Relaxed structures from a DFT study of the etch step *RhF3 + *F → RhF4(g) (the Rh is an adatom, and takes F from the terrace) on Rh(111) with 4.0 F per nm² on its terrace

They can include metastable forms and reference structures, such as a clean host or a free molecule. Learned potentials proposed many of the starting structures, and made any amorphous part.

A slab (7 F and 65 Rh atoms), relaxed in r2SCAN+rVV10 with the first 32 atoms held:
72
Lattice="10.7142 0 0 -5.3571 9.2788 0 0 0 22.5" pbc="T T F"
Rh 0 1.546 6
Rh 2.679 1.546 6
Rh 5.357 1.546 6
Rh 8.036 1.546 6
Rh -1.339 3.866 6
Rh 1.339 3.866 6
Rh 4.018 3.866 6
Rh 6.696 3.866 6
Rh -2.679 6.186 6
Rh 0 6.186 6
Rh 2.679 6.186 6
Rh 5.357 6.186 6
Rh -4.018 8.506 6
Rh -1.339 8.506 6
Rh 1.339 8.506 6
Rh 4.018 8.506 6
Rh 1.339 0.773 8.187
Rh 4.018 0.773 8.187
Rh 6.696 0.773 8.187
Rh 9.375 0.773 8.187
Rh 0 3.093 8.187
Rh 2.679 3.093 8.187
Rh 5.357 3.093 8.187
Rh 8.036 3.093 8.187
Rh -1.339 5.413 8.187
Rh 1.339 5.413 8.187
Rh 4.018 5.413 8.187
Rh 6.696 5.413 8.187
Rh -2.679 7.732 8.187
Rh 0 7.732 8.187
Rh 2.679 7.732 8.187
Rh 5.357 7.732 8.187
Rh -0.003 0.004 10.315
Rh -1.339 2.324 10.308
Rh 4.014 2.33 10.338
Rh -2.675 4.637 10.31
Rh 0.006 4.637 10.344
Rh 2.675 4.632 10.327
Rh 1.331 6.952 10.343
Rh 4.018 6.951 10.331
Rh 6.696 6.954 10.311
Rh -0.005 9.277 10.317
Rh 1.345 2.297 10.398
Rh 6.689 2.316 10.428
Rh 5.345 4.646 10.371
Rh -1.348 6.963 10.416
Rh -2.707 9.264 10.357
Rh 2.687 9.27 10.351
Rh 5.382 1.55 12.507
Rh -0.008 1.582 12.511
Rh 2.648 1.552 12.502
Rh 8.038 1.556 12.524
Rh -1.335 3.874 12.457
Rh 1.293 3.852 12.542
Rh 4.027 3.859 12.515
Rh 6.715 3.861 12.519
Rh -2.666 6.167 12.51
Rh -0.018 6.205 12.536
Rh 2.65 6.223 12.528
Rh 5.325 6.179 12.467
Rh -4.024 8.51 12.492
Rh -1.35 8.488 12.501
Rh 1.333 8.509 12.474
Rh 3.978 8.486 12.472
F 4.027 0.784 14.048
F 5.416 7.771 14.049
F 9.376 1.325 14.142
F 7.136 5.156 14.13
F 3.795 3.983 14.557
Rh 2.062 4.989 14.558
F 0.317 5.993 14.563
F 1.999 4.977 16.418

A slab (7 F and 65 Rh atoms), relaxed in r2SCAN+rVV10 with the first 32 atoms held:
72
Lattice="10.7142 0 0 -5.3571 9.2788 0 0 0 22.5" pbc="T T F"
Rh 0 1.546 6
Rh 2.679 1.546 6
Rh 5.357 1.546 6
Rh 8.036 1.546 6
Rh -1.339 3.866 6
Rh 1.339 3.866 6
Rh 4.018 3.866 6
Rh 6.696 3.866 6
Rh -2.679 6.186 6
Rh 0 6.186 6
Rh 2.679 6.186 6
Rh 5.357 6.186 6
Rh -4.018 8.506 6
Rh -1.339 8.506 6
Rh 1.339 8.506 6
Rh 4.018 8.506 6
Rh 1.339 0.773 8.187
Rh 4.018 0.773 8.187
Rh 6.696 0.773 8.187
Rh 9.375 0.773 8.187
Rh 0 3.093 8.187
Rh 2.679 3.093 8.187
Rh 5.357 3.093 8.187
Rh 8.036 3.093 8.187
Rh -1.339 5.413 8.187
Rh 1.339 5.413 8.187
Rh 4.018 5.413 8.187
Rh 6.696 5.413 8.187
Rh -2.679 7.732 8.187
Rh 0 7.732 8.187
Rh 2.679 7.732 8.187
Rh 5.357 7.732 8.187
Rh -0.001 0.001 10.314
Rh 2.672 0.001 10.317
Rh -1.337 2.326 10.314
Rh -2.674 4.639 10.307
Rh 0.003 4.648 10.344
Rh 2.676 4.649 10.347
Rh 5.36 4.636 10.313
Rh 1.337 6.966 10.323
Rh -0.002 9.278 10.334
Rh 2.662 9.276 10.33
Rh 1.339 2.317 10.419
Rh 6.695 2.317 10.427
Rh 4.015 2.352 10.357
Rh 6.676 6.947 10.369
Rh -1.361 6.983 10.392
Rh 4.014 6.985 10.361
Rh 0.022 1.54 12.501
Rh 2.66 1.549 12.504
Rh 5.371 1.563 12.506
Rh 8.03 1.551 12.5
Rh 1.336 3.843 12.54
Rh -1.317 3.858 12.461
Rh 4.048 3.872 12.505
Rh 6.756 3.856 12.516
Rh -2.662 6.175 12.522
Rh -0.04 6.158 12.528
Rh 2.669 6.184 12.507
Rh 5.335 6.185 12.5
Rh -4.028 8.49 12.478
Rh -1.362 8.479 12.498
Rh 1.331 8.522 12.506
Rh 4.02 8.495 12.487
F 4.024 0.775 14.047
F 9.372 0.792 14.054
F 4.512 5.085 14.146
F 7.389 5.057 14.156
F 1.336 4.282 14.552
Rh 1.304 6.295 14.553
F 1.3 8.3 14.554
F 1.212 6.247 16.411

A slab (7 F and 65 Rh atoms, net moment 3.3 μB), relaxed in r2SCAN+rVV10 with the first 32 atoms held:
72
Lattice="10.7142 0 0 -5.3571 9.2788 0 0 0 22.5" pbc="T T F"
Rh 0 1.546 6
Rh 2.679 1.546 6
Rh 5.357 1.546 6
Rh 8.036 1.546 6
Rh -1.339 3.866 6
Rh 1.339 3.866 6
Rh 4.018 3.866 6
Rh 6.696 3.866 6
Rh -2.679 6.186 6
Rh 0 6.186 6
Rh 2.679 6.186 6
Rh 5.357 6.186 6
Rh -4.018 8.506 6
Rh -1.339 8.506 6
Rh 1.339 8.506 6
Rh 4.018 8.506 6
Rh 1.339 0.773 8.187
Rh 4.018 0.773 8.187
Rh 6.696 0.773 8.187
Rh 9.375 0.773 8.187
Rh 0 3.093 8.187
Rh 2.679 3.093 8.187
Rh 5.357 3.093 8.187
Rh 8.036 3.093 8.187
Rh -1.339 5.413 8.187
Rh 1.339 5.413 8.187
Rh 4.018 5.413 8.187
Rh 6.696 5.413 8.187
Rh -2.679 7.732 8.187
Rh 0 7.732 8.187
Rh 2.679 7.732 8.187
Rh 5.357 7.732 8.187
Rh -0.002 0.001 10.32
Rh 2.671 0.002 10.322
Rh 5.354 0 10.337
Rh -1.339 2.326 10.317
Rh -2.674 4.641 10.311
Rh 0.002 4.647 10.347
Rh 2.675 4.648 10.348
Rh 5.36 4.637 10.317
Rh 1.336 6.965 10.329
Rh 2.661 9.277 10.334
Rh 1.338 2.318 10.427
Rh 6.694 2.317 10.434
Rh 4.015 2.352 10.362
Rh 6.676 6.948 10.373
Rh -1.362 6.982 10.397
Rh 4.014 6.986 10.365
Rh 0.019 1.542 12.505
Rh 2.66 1.55 12.507
Rh 5.369 1.562 12.51
Rh 8.028 1.551 12.504
Rh 1.335 3.844 12.545
Rh -1.32 3.859 12.464
Rh 4.046 3.872 12.506
Rh 6.754 3.858 12.519
Rh -2.659 6.175 12.527
Rh -0.037 6.162 12.533
Rh 2.665 6.187 12.509
Rh 5.335 6.186 12.503
Rh -4.028 8.491 12.483
Rh -1.362 8.481 12.5
Rh 1.329 8.522 12.512
Rh 4.019 8.495 12.488
F 4.021 0.777 14.053
F 9.371 0.794 14.058
F 4.5 5.087 14.148
F 7.375 5.066 14.161
F 1.341 4.279 14.563
Rh 1.31 6.289 14.564
F 1.301 8.29 14.564
F 1.217 6.241 16.422

A slab (7 F and 65 Rh atoms), relaxed in r2SCAN+rVV10 with the first 32 atoms held:
72
Lattice="10.7142 0 0 -5.3571 9.2788 0 0 0 22.5" pbc="T T F"
Rh 0 1.546 6
Rh 2.679 1.546 6
Rh 5.357 1.546 6
Rh 8.036 1.546 6
Rh -1.339 3.866 6
Rh 1.339 3.866 6
Rh 4.018 3.866 6
Rh 6.696 3.866 6
Rh -2.679 6.186 6
Rh 0 6.186 6
Rh 2.679 6.186 6
Rh 5.357 6.186 6
Rh -4.018 8.506 6
Rh -1.339 8.506 6
Rh 1.339 8.506 6
Rh 4.018 8.506 6
Rh 1.339 0.773 8.187
Rh 4.018 0.773 8.187
Rh 6.696 0.773 8.187
Rh 9.375 0.773 8.187
Rh 0 3.093 8.187
Rh 2.679 3.093 8.187
Rh 5.357 3.093 8.187
Rh 8.036 3.093 8.187
Rh -1.339 5.413 8.187
Rh 1.339 5.413 8.187
Rh 4.018 5.413 8.187
Rh 6.696 5.413 8.187
Rh -2.679 7.732 8.187
Rh 0 7.732 8.187
Rh 2.679 7.732 8.187
Rh 5.357 7.732 8.187
Rh 0.01 0.004 10.309
Rh 5.355 0.001 10.31
Rh 9.367 2.314 10.35
Rh -2.678 4.641 10.311
Rh 2.677 4.648 10.33
Rh 5.34 4.649 10.32
Rh -1.359 6.947 10.342
Rh 6.692 6.962 10.31
Rh 2.676 9.272 10.319
Rh 2.702 0.008 10.387
Rh 1.328 2.321 10.384
Rh 4.033 2.319 10.382
Rh 6.7 2.347 10.352
Rh 0.013 4.67 10.365
Rh 1.354 6.98 10.378
Rh 4.031 6.966 10.414
Rh 0.004 1.527 12.51
Rh 2.689 1.517 12.536
Rh 5.354 1.547 12.496
Rh 8.037 1.586 12.472
Rh 1.291 3.838 12.537
Rh 4.036 3.835 12.527
Rh -1.322 3.865 12.478
Rh 6.691 3.866 12.485
Rh -2.684 6.172 12.471
Rh -0.018 6.17 12.517
Rh 2.686 6.216 12.534
Rh 5.343 6.19 12.497
Rh -4.001 8.498 12.465
Rh -1.361 8.474 12.509
Rh 1.362 8.508 12.471
Rh 4.063 8.504 12.512
F 9.84 0.511 14.142
F 6.635 0.792 14.052
F 6.67 5.409 14.063
F -0.448 7.464 14.133
F 2.667 1.904 14.559
Rh 2.664 3.919 14.555
F 2.66 5.921 14.571
F 2.653 3.858 16.414

A slab (7 F and 65 Rh atoms, net moment 2.8 μB), relaxed in r2SCAN+rVV10 with the first 32 atoms held:
72
Lattice="10.7142 0 0 -5.3571 9.2788 0 0 0 22.5" pbc="T T F"
Rh 0 1.546 6
Rh 2.679 1.546 6
Rh 5.357 1.546 6
Rh 8.036 1.546 6
Rh -1.339 3.866 6
Rh 1.339 3.866 6
Rh 4.018 3.866 6
Rh 6.696 3.866 6
Rh -2.679 6.186 6
Rh 0 6.186 6
Rh 2.679 6.186 6
Rh 5.357 6.186 6
Rh -4.018 8.506 6
Rh -1.339 8.506 6
Rh 1.339 8.506 6
Rh 4.018 8.506 6
Rh 1.339 0.773 8.187
Rh 4.018 0.773 8.187
Rh 6.696 0.773 8.187
Rh 9.375 0.773 8.187
Rh 0 3.093 8.187
Rh 2.679 3.093 8.187
Rh 5.357 3.093 8.187
Rh 8.036 3.093 8.187
Rh -1.339 5.413 8.187
Rh 1.339 5.413 8.187
Rh 4.018 5.413 8.187
Rh 6.696 5.413 8.187
Rh -2.679 7.732 8.187
Rh 0 7.732 8.187
Rh 2.679 7.732 8.187
Rh 5.357 7.732 8.187
Rh 0.011 0.004 10.316
Rh 5.356 0.001 10.315
Rh 9.372 2.319 10.339
Rh -2.675 4.64 10.319
Rh 2.681 4.648 10.332
Rh 5.344 4.646 10.323
Rh -1.358 6.948 10.344
Rh 6.693 6.963 10.316
Rh 2.676 9.276 10.32
Rh 2.704 0.009 10.393
Rh 1.33 2.321 10.386
Rh 4.037 2.318 10.388
Rh 6.71 2.342 10.379
Rh 0.016 4.673 10.368
Rh 1.355 6.982 10.385
Rh 4.032 6.968 10.42
Rh 0.016 1.542 12.5
Rh 2.685 1.52 12.542
Rh 5.35 1.54 12.506
Rh 8.049 1.592 12.485
Rh 1.3 3.847 12.536
Rh 4.037 3.836 12.531
Rh -1.319 3.874 12.481
Rh 6.69 3.867 12.496
Rh -2.684 6.175 12.472
Rh -0.019 6.174 12.521
Rh 2.684 6.216 12.541
Rh 5.344 6.193 12.501
Rh -4.006 8.501 12.475
Rh -1.366 8.472 12.516
Rh 1.354 8.51 12.476
Rh 4.052 8.496 12.507
F 9.6 0.65 14.09
F 6.504 0.696 14.074
F 6.655 5.395 14.07
F -0.506 7.424 14.147
F 2.664 1.911 14.568
Rh 2.668 3.924 14.564
F 2.667 5.922 14.582
F 2.633 3.855 16.422

A slab (7 F and 65 Rh atoms, net moment 3.3 μB), relaxed in r2SCAN+rVV10 with the first 32 atoms held:
72
Lattice="10.7142 0 0 -5.3571 9.2788 0 0 0 22.5" pbc="T T F"
Rh 0 1.546 6
Rh 2.679 1.546 6
Rh 5.357 1.546 6
Rh 8.036 1.546 6
Rh -1.339 3.866 6
Rh 1.339 3.866 6
Rh 4.018 3.866 6
Rh 6.696 3.866 6
Rh -2.679 6.186 6
Rh 0 6.186 6
Rh 2.679 6.186 6
Rh 5.357 6.186 6
Rh -4.018 8.506 6
Rh -1.339 8.506 6
Rh 1.339 8.506 6
Rh 4.018 8.506 6
Rh 1.339 0.773 8.187
Rh 4.018 0.773 8.187
Rh 6.696 0.773 8.187
Rh 9.375 0.773 8.187
Rh 0 3.093 8.187
Rh 2.679 3.093 8.187
Rh 5.357 3.093 8.187
Rh 8.036 3.093 8.187
Rh -1.339 5.413 8.187
Rh 1.339 5.413 8.187
Rh 4.018 5.413 8.187
Rh 6.696 5.413 8.187
Rh -2.679 7.732 8.187
Rh 0 7.732 8.187
Rh 2.679 7.732 8.187
Rh 5.357 7.732 8.187
Rh 10.71 0.004 10.32
Rh -1.339 2.324 10.312
Rh 4.014 2.329 10.341
Rh -2.675 4.636 10.314
Rh 0.006 4.638 10.347
Rh 2.675 4.632 10.33
Rh 1.332 6.952 10.347
Rh 4.019 6.953 10.341
Rh 6.696 6.954 10.316
Rh -0.004 9.276 10.322
Rh 1.344 2.297 10.403
Rh 6.69 2.317 10.436
Rh 5.344 4.647 10.375
Rh -1.347 6.962 10.425
Rh -2.707 9.264 10.362
Rh 2.686 9.269 10.355
Rh -0.007 1.583 12.514
Rh 2.649 1.552 12.504
Rh 5.38 1.551 12.51
Rh 8.036 1.559 12.526
Rh -1.334 3.874 12.463
Rh 1.298 3.853 12.543
Rh 4.026 3.859 12.521
Rh 6.714 3.858 12.522
Rh -2.665 6.167 12.513
Rh -0.02 6.203 12.543
Rh 2.651 6.216 12.533
Rh 5.327 6.177 12.472
Rh -4.023 8.511 12.495
Rh -1.349 8.488 12.506
Rh 1.333 8.507 12.48
Rh 3.977 8.487 12.478
F 4.029 0.783 14.053
F 9.374 1.291 14.14
F 7.106 5.171 14.128
F 5.425 7.777 14.054
F 3.789 3.985 14.568
Rh 2.058 4.989 14.57
F 0.317 5.994 14.575
F 1.988 4.964 16.429

A slab (3 F and 64 Rh atoms, net moment 2.8 μB), relaxed in r2SCAN+rVV10 with the first 32 atoms held:
67
Lattice="10.7142 0 0 -5.3571 9.2788 0 0 0 22.5" pbc="T T F"
Rh 0 1.546 6
Rh 2.679 1.546 6
Rh 5.357 1.546 6
Rh 8.036 1.546 6
Rh -1.339 3.866 6
Rh 1.339 3.866 6
Rh 4.018 3.866 6
Rh 6.696 3.866 6
Rh -2.679 6.186 6
Rh 0 6.186 6
Rh 2.679 6.186 6
Rh 5.357 6.186 6
Rh -4.018 8.506 6
Rh -1.339 8.506 6
Rh 1.339 8.506 6
Rh 4.018 8.506 6
Rh 1.339 0.773 8.187
Rh 4.018 0.773 8.187
Rh 6.696 0.773 8.187
Rh 9.375 0.773 8.187
Rh 0 3.093 8.187
Rh 2.679 3.093 8.187
Rh 5.357 3.093 8.187
Rh 8.036 3.093 8.187
Rh -1.339 5.413 8.187
Rh 1.339 5.413 8.187
Rh 4.018 5.413 8.187
Rh 6.696 5.413 8.187
Rh -2.679 7.732 8.187
Rh 0 7.732 8.187
Rh 2.679 7.732 8.187
Rh 5.357 7.732 8.187
Rh 0.001 -0.001 10.329
Rh 5.358 0 10.324
Rh 8.033 -0.001 10.324
Rh -1.34 2.322 10.324
Rh 4.018 2.322 10.324
Rh -2.677 4.638 10.324
Rh -0.002 4.638 10.331
Rh 2.68 4.639 10.332
Rh 5.355 4.638 10.324
Rh -4.018 6.961 10.328
Rh 1.339 6.961 10.331
Rh -2.68 9.278 10.328
Rh 1.339 2.293 10.409
Rh 6.696 2.32 10.449
Rh -1.362 6.973 10.41
Rh 4.041 6.973 10.409
Rh 0.019 1.565 12.511
Rh 2.66 1.564 12.511
Rh 5.369 1.555 12.515
Rh 8.023 1.554 12.515
Rh -1.316 3.88 12.479
Rh 1.339 3.884 12.5
Rh 3.993 3.88 12.481
Rh 6.696 3.852 12.515
Rh -2.653 6.193 12.511
Rh 0.016 6.176 12.5
Rh 2.663 6.178 12.5
Rh 5.333 6.192 12.511
Rh -4.018 8.505 12.481
Rh -1.333 8.481 12.511
Rh 1.338 8.48 12.48
Rh 4.011 8.481 12.511
F 4.037 0.788 14.081
F 9.35 0.791 14.081
F 6.696 5.378 14.082

A molecule (4 F and 1 Rh atoms, net moment 3 μB), relaxed in r2SCAN+rVV10:
5
pbc="F F F"
Rh 0 0 0
F -0.819 -1.626 -0.164
F 1.425 -0.8 0.819
F -1.423 0.8 -0.821
F 0.818 1.626 0.166

A slab (7 F and 65 Rh atoms, net moment 3.9 μB), relaxed in r2SCAN+rVV10 with the first 32 atoms held:
72
Lattice="10.7142 0 0 -5.3571 9.2788 0 0 0 22.5" pbc="T T F"
Rh 0 1.546 6
Rh 2.679 1.546 6
Rh 5.357 1.546 6
Rh 8.036 1.546 6
Rh -1.339 3.866 6
Rh 1.339 3.866 6
Rh 4.018 3.866 6
Rh 6.696 3.866 6
Rh -2.679 6.186 6
Rh 0 6.186 6
Rh 2.679 6.186 6
Rh 5.357 6.186 6
Rh -4.018 8.506 6
Rh -1.339 8.506 6
Rh 1.339 8.506 6
Rh 4.018 8.506 6
Rh 1.339 0.773 8.187
Rh 4.018 0.773 8.187
Rh 6.696 0.773 8.187
Rh 9.375 0.773 8.187
Rh 0 3.093 8.187
Rh 2.679 3.093 8.187
Rh 5.357 3.093 8.187
Rh 8.036 3.093 8.187
Rh -1.339 5.413 8.187
Rh 1.339 5.413 8.187
Rh 4.018 5.413 8.187
Rh 6.696 5.413 8.187
Rh -2.679 7.732 8.187
Rh 0 7.732 8.187
Rh 2.679 7.732 8.187
Rh 5.357 7.732 8.187
Rh 5.357 0.004 10.32
Rh 8.031 0.001 10.316
Rh 1.325 2.298 10.329
Rh 9.367 2.326 10.329
Rh 2.688 4.647 10.306
Rh 5.349 4.626 10.35
Rh -0.017 4.651 10.318
Rh -4 6.956 10.321
Rh 1.338 6.963 10.332
Rh -5.351 9.277 10.316
Rh 2.691 0.008 10.361
Rh 4.013 2.325 10.389
Rh 6.691 2.324 10.448
Rh -2.661 4.629 10.372
Rh -1.338 6.96 10.449
Rh 4.043 6.969 10.405
Rh 1.338 3.877 12.335
Rh 0.003 1.534 12.456
Rh 5.364 1.529 12.543
Rh 8.022 1.544 12.513
Rh 2.619 1.571 12.539
Rh 6.687 3.845 12.526
Rh 3.985 3.889 12.549
Rh -2.658 6.209 12.524
Rh 2.688 6.21 12.477
Rh 5.347 6.207 12.503
Rh -4.014 8.504 12.476
Rh -1.319 8.509 12.543
Rh 1.351 8.494 12.46
Rh 4.021 8.488 12.504
Rh -1.318 3.861 12.552
Rh 0.02 6.194 12.561
F 9.251 0.687 14.075
F 6.686 5.409 14.068
F 4.617 0.431 14.179
F 1.915 1.96 14.569
F -0.623 3.547 14.563
F 3.333 4.239 14.574
F 0.829 5.82 14.551
Rh 1.356 3.885 14.684

A slab (7 F and 65 Rh atoms, net moment 3.6 μB), relaxed in r2SCAN+rVV10 with the first 32 atoms held:
72
Lattice="10.7142 0 0 -5.3571 9.2788 0 0 0 22.5" pbc="T T F"
Rh 0 1.546 6
Rh 2.679 1.546 6
Rh 5.357 1.546 6
Rh 8.036 1.546 6
Rh -1.339 3.866 6
Rh 1.339 3.866 6
Rh 4.018 3.866 6
Rh 6.696 3.866 6
Rh -2.679 6.186 6
Rh 0 6.186 6
Rh 2.679 6.186 6
Rh 5.357 6.186 6
Rh -4.018 8.506 6
Rh -1.339 8.506 6
Rh 1.339 8.506 6
Rh 4.018 8.506 6
Rh 1.339 0.773 8.187
Rh 4.018 0.773 8.187
Rh 6.696 0.773 8.187
Rh 9.375 0.773 8.187
Rh 0 3.093 8.187
Rh 2.679 3.093 8.187
Rh 5.357 3.093 8.187
Rh 8.036 3.093 8.187
Rh -1.339 5.413 8.187
Rh 1.339 5.413 8.187
Rh 4.018 5.413 8.187
Rh 6.696 5.413 8.187
Rh -2.679 7.732 8.187
Rh 0 7.732 8.187
Rh 2.679 7.732 8.187
Rh 5.357 7.732 8.187
Rh -0.003 0.003 10.319
Rh 5.364 0.008 10.346
Rh 4.017 2.303 10.309
Rh 9.366 2.319 10.319
Rh 2.667 4.636 10.317
Rh 5.366 4.658 10.327
Rh -1.327 6.945 10.319
Rh -4.012 6.952 10.314
Rh 4.017 6.963 10.334
Rh 1.313 2.302 10.374
Rh 6.704 2.307 10.424
Rh 0.021 4.646 10.411
Rh 8.03 4.625 10.357
Rh 1.361 6.943 10.367
Rh -2.675 9.249 10.407
Rh 2.671 9.257 10.412
Rh 4.015 3.857 12.338
Rh 2.659 1.521 12.482
Rh -0.019 1.574 12.505
Rh 8.039 1.576 12.539
Rh -1.352 3.892 12.491
Rh -2.672 6.173 12.475
Rh -0.001 6.156 12.515
Rh 5.38 6.177 12.458
Rh -3.995 8.504 12.507
Rh -1.361 8.502 12.505
Rh 1.346 8.506 12.515
Rh 4.007 8.485 12.485
Rh 5.334 1.563 12.551
Rh 1.342 3.844 12.556
Rh 6.673 3.887 12.569
Rh 2.697 6.158 12.554
F -0.006 7.761 14.07
F 5.406 7.829 14.058
F 9.383 1.382 14.162
F 4.654 1.928 14.574
F 2.064 3.353 14.553
F 5.972 4.265 14.589
F 3.333 5.72 14.564
Rh 4.01 3.83 14.686
